Relaxed structures from a DFT study of Se on Si's site next to Se on Si's site in Si (Fd-3m)

They can include metastable forms, forms that only their symmetry keeps from distorting, and reference structures, such as a clean host or a free molecule. Many lattices were held, and may come from another functional. Learned potentials proposed many of the starting structures, and made any amorphous part.

A supercell with the defect (2 Se and 214 Si atoms), relaxed in r2SCAN:
216
Lattice="16.3327 0 0 0 0 16.3327 0 -16.3327 0" pbc="T T T"
Si 0.68 -15.653 0.684
Si 6.124 -15.658 0.682
Si 11.561 -15.652 0.692
Si 3.403 -12.935 0.681
Si 8.844 -12.932 0.683
Si 14.287 -12.925 0.691
Si 0.683 -10.204 0.687
Si 6.125 -10.21 0.679
Si 11.567 -10.206 0.683
Si 3.408 -7.487 0.673
Si 8.848 -7.484 0.679
Si 14.291 -7.48 0.678
Si 0.684 -4.764 0.679
Si 6.129 -4.766 0.673
Si 11.57 -4.761 0.682
Si 3.407 -2.043 0.678
Si 8.84 -2.045 0.687
Si 14.289 -2.04 0.686
Si 4.763 -14.294 2.04
Si 10.204 -14.289 2.049
Si 15.649 -14.291 2.042
Si 2.042 -11.575 2.044
Si 7.484 -11.571 2.043
Si 12.925 -11.567 2.049
Si 15.649 -8.851 2.034
Si 4.765 -8.849 2.039
Si 10.208 -8.845 2.042
Si 2.045 -6.129 2.031
Si 7.489 -6.123 2.039
Si 12.93 -6.12 2.04
Si 4.772 -3.403 2.03
Si 10.209 -3.397 2.04
Si 15.653 -3.402 2.038
Si 2.044 -0.682 2.035
Si 7.493 -0.677 2.034
Si 12.926 -0.679 2.044
Si 3.404 -15.66 3.4
Si 8.845 -15.658 3.403
Si 14.285 -15.653 3.399
Si 0.677 -12.938 3.406
Si 6.124 -12.937 3.403
Si 11.567 -12.933 3.41
Si 3.406 -10.216 3.402
Si 8.848 -10.21 3.403
Si 14.291 -10.21 3.405
Si 0.687 -7.505 3.383
Si 6.128 -7.489 3.399
Si 11.572 -7.485 3.402
Si 3.413 -4.771 3.388
Si 8.855 -4.766 3.398
Si 14.293 -4.764 3.399
Si 0.682 -2.044 3.395
Si 6.146 -2.05 3.381
Si 11.564 -2.043 3.4
Si 15.652 -6.157 4.728
Si 2.052 -3.409 4.742
Si 4.8 -0.679 4.727
Si 15.648 -0.681 4.75
Si 2.041 -14.306 4.771
Si 7.487 -14.294 4.764
Si 12.931 -14.295 4.77
Si 4.764 -11.579 4.763
Si 10.207 -11.57 4.767
Si 15.653 -11.575 4.766
Si 2.045 -8.856 4.759
Si 7.488 -8.849 4.762
Si 12.93 -8.846 4.765
Si 4.769 -6.126 4.758
Si 10.215 -6.122 4.761
Si 7.497 -3.403 4.755
Si 12.932 -3.4 4.76
Si 10.206 -0.679 4.759
Si 0.666 -15.673 6.131
Si 6.127 -15.66 6.124
Si 11.565 -15.655 6.126
Si 3.4 -12.943 6.127
Si 8.846 -12.935 6.125
Si 14.29 -12.937 6.136
Si 0.682 -10.213 6.124
Si 6.126 -10.216 6.121
Si 11.57 -10.208 6.125
Si 3.411 -7.496 6.116
Si 8.854 -7.487 6.12
Si 14.296 -7.488 6.123
Si 0.702 -4.822 6.061
Si 6.14 -4.771 6.115
Si 11.576 -4.76 6.125
Si 3.468 -2.068 6.059
Si 8.849 -2.043 6.12
Si 14.292 -2.03 6.117
Si 15.606 -3.513 7.345
Si 2.165 -0.653 7.362
Si 4.757 -14.306 7.486
Si 10.205 -14.291 7.488
Si 15.657 -14.297 7.499
Si 2.043 -11.573 7.484
Si 7.484 -11.575 7.486
Si 12.929 -11.567 7.491
Si 4.769 -8.855 7.482
Si 10.211 -8.845 7.485
Si 15.654 -8.85 7.484
Si 2.051 -6.138 7.477
Si 7.496 -6.129 7.482
Si 12.942 -6.118 7.484
Si 4.785 -3.409 7.475
Si 10.204 -3.402 7.479
Si 7.492 -0.682 7.484
Si 12.922 -0.692 7.486
Se 0.907 -2.274 8.62
Si 8.843 -15.653 8.847
Si 14.15 -15.542 8.8
Si 11.534 -12.897 8.847
Si 3.403 -10.213 8.846
Si 8.84 -10.204 8.844
Si 14.289 -10.205 8.848
Si 0.685 -7.49 8.843
Si 6.145 -7.504 8.84
Si 11.571 -7.48 8.847
Si 3.466 -4.822 8.825
Si 8.848 -4.764 8.844
Si 6.133 -2.044 8.845
Si 11.555 -2.041 8.843
Si 3.397 -15.673 8.861
Si 0.677 -12.926 8.85
Si 6.121 -12.938 8.85
Si 14.304 -4.758 8.851
Si 2.029 -14.297 10.203
Si 7.485 -14.291 10.211
Si 12.866 -14.233 10.229
Si 4.762 -11.575 10.207
Si 10.188 -11.55 10.214
Si 15.648 -11.565 10.212
Si 2.044 -8.85 10.206
Si 7.493 -8.85 10.211
Si 12.93 -8.842 10.209
Si 4.799 -6.157 10.208
Si 10.212 -6.117 10.204
Si 15.656 -6.129 10.204
Si 7.49 -3.402 10.207
Si 12.936 -3.382 10.193
Si 4.777 -0.681 10.212
Si 10.2 -0.678 10.21
Si 2.183 -3.513 10.254
Se 15.425 -0.448 10.435
Si 6.129 -15.652 11.575
Si 11.548 -15.646 11.579
Si 3.391 -12.937 11.57
Si 8.836 -12.925 11.573
Si 14.282 -12.917 11.578
Si 0.679 -10.205 11.571
Si 6.122 -10.21 11.569
Si 11.564 -10.199 11.572
Si 3.404 -7.488 11.564
Si 8.849 -7.48 11.569
Si 14.289 -7.482 11.571
Si 0.676 -4.758 11.556
Si 6.128 -4.764 11.567
Si 11.576 -4.748 11.569
Si 3.411 -2.03 11.568
Si 8.841 -2.04 11.571
Si 0.727 -15.542 11.71
Si 14.168 -2.069 11.692
Si 4.757 -14.295 12.929
Si 10.193 -14.284 12.94
Si 2.037 -11.567 12.931
Si 7.479 -11.567 12.935
Si 12.922 -11.559 12.938
Si 4.763 -8.846 12.93
Si 10.207 -8.839 12.934
Si 15.651 -8.842 12.93
Si 2.043 -6.118 12.918
Si 7.487 -6.12 12.93
Si 12.933 -6.112 12.927
Si 4.768 -3.4 12.928
Si 10.206 -3.395 12.931
Si 15.667 -3.382 12.923
Si 2.041 -0.692 12.938
Si 7.484 -0.679 12.934
Si 15.631 -14.233 12.993
Si 12.865 -0.654 12.995
Si 3.401 -15.655 14.295
Si 8.836 -15.652 14.299
Si 14.281 -15.646 14.312
Si 0.68 -12.897 14.326
Si 6.117 -12.932 14.293
Si 11.564 -12.929 14.296
Si 3.402 -10.208 14.29
Si 8.845 -10.206 14.292
Si 14.288 -10.199 14.296
Si 0.68 -7.48 14.289
Si 6.126 -7.485 14.288
Si 11.569 -7.476 14.291
Si 3.402 -4.76 14.284
Si 8.846 -4.761 14.29
Si 14.291 -4.748 14.284
Si 0.685 -2.041 14.305
Si 6.127 -2.043 14.296
Si 11.533 -2.043 14.327
Si 2.042 -8.845 15.649
Si 4.766 -6.122 15.645
Si 15.656 -6.117 15.648
Si 2.039 -14.291 15.655
Si 7.478 -14.289 15.656
Si 12.92 -14.284 15.667
Si 4.761 -11.57 15.653
Si 10.204 -11.566 15.655
Si 15.646 -11.55 15.672
Si 7.485 -8.845 15.652
Si 12.926 -8.839 15.653
Si 10.208 -6.117 15.652
Si 2.048 -3.402 15.656
Si 7.487 -3.397 15.651
Si 12.929 -3.395 15.654
Si 4.768 -0.679 15.654
Si 10.186 -0.672 15.674
Si 15.65 -0.678 15.66
